Relaxed crystal structures

BaTeF6 (Fdd2), relaxed in r2SCAN+rVV10:
{"group": "Fdd2", "cell": {"a": 14.991, "b": 15.137, "c": 8.806}, "sites": [["Ba", "16b", 0.0768, 0.1175, 0], ["Te", "16b", 0.1066, 0.1439, 0.5587], ["F", "16b", 0.0047, 0.1594, 0.7055], ["F", "16b", 0.0161, 0.3921, 0.755], ["F", "16b", 0.0844, 0.2677, 0.4947], ["F", "16b", 0.084, 0.4482, 0.4664], ["F", "16b", 0.0898, 0.4581, 0.9713], ["F", "16b", 0.111, 0.2993, 0.9574]]}

Ba3OTe2 (Pnma), relaxed in r2SCAN+rVV10:
{"group": "Pnma", "cell": {"a": 9.733, "b": 4.755, "c": 18.842}, "sites": [["Ba", "4c", 0.0188, 0.25, 0.1045], ["Ba", "4c", 0.1441, 0.25, 0.573], ["Ba", "4c", 0.3225, 0.25, 0.7631], ["O", "4c", 0.3669, 0.25, 0.6333], ["Te", "4c", 0.249, 0.25, 0.9523], ["Te", "4c", 0.4201, 0.25, 0.2118]]}

BaAg3Te3 (P63/m), relaxed in r2SCAN+rVV10:
{"group": "P6_3/m", "cell": {"a": 10.642, "c": 4.638}, "sites": [["Ag", "6h", 0.4301, 0.0428, 0.25], ["Ba", "2c", "1/3", "2/3", 0.25], ["Te", "6h", 0.3812, 0.2791, 0.25]]}

Ba3Te2Cl (I4/mmm), relaxed in r2SCAN+rVV10:
{"group": "I4/mmm", "cell": {"a": 4.835, "c": 20.353}, "sites": [["Ba", "2a", 0, 0, 0], ["Ba", "4e", 0, 0, 0.3349], ["Te", "4e", 0, 0, 0.1646], ["Cl", "2b", 0, 0, 0.5]]}

Ba3OTe2 (P4/nmm), relaxed in r2SCAN+rVV10:
{"group": "P4/nmm", "origin": 2, "cell": {"a": 4.921, "c": 19.119}, "sites": [["O", "2a", 0.75, 0.25, 0], ["Ba", "2c", 0.25, 0.25, 0.0424], ["Te", "2c", 0.25, 0.25, 0.2295], ["Ba", "2c", 0.25, 0.25, 0.4097], ["Te", "2c", 0.25, 0.25, 0.5942], ["Ba", "2c", 0.25, 0.25, 0.7772]]}

Ba3OTe2 (P4/nmm), relaxed in r2SCAN+rVV10:
{"group": "P4/nmm", "origin": 2, "cell": {"a": 5.015, "c": 17.063}, "sites": [["Ba", "2a", 0.75, 0.25, 0], ["O", "2c", 0.25, 0.25, 0.0512], ["Ba", "2c", 0.25, 0.25, 0.1951], ["Te", "2c", 0.25, 0.25, 0.4016], ["Ba", "2c", 0.25, 0.25, 0.6055], ["Te", "2c", 0.25, 0.25, 0.8212]]}

BaAg3Te3 (Immm), relaxed in r2SCAN+rVV10:
{"group": "Immm", "cell": {"a": 4.418, "b": 12.338, "c": 15.359}, "sites": [["Ag", "4i", 0, 0, 0.2376], ["Ag", "8l", 0, 0.3307, 0.2466], ["Ba", "4g", 0, 0.186, 0], ["Te", "4j", 0.5, 0, 0.1211], ["Te", "8l", 0, 0.159, 0.3704]]}
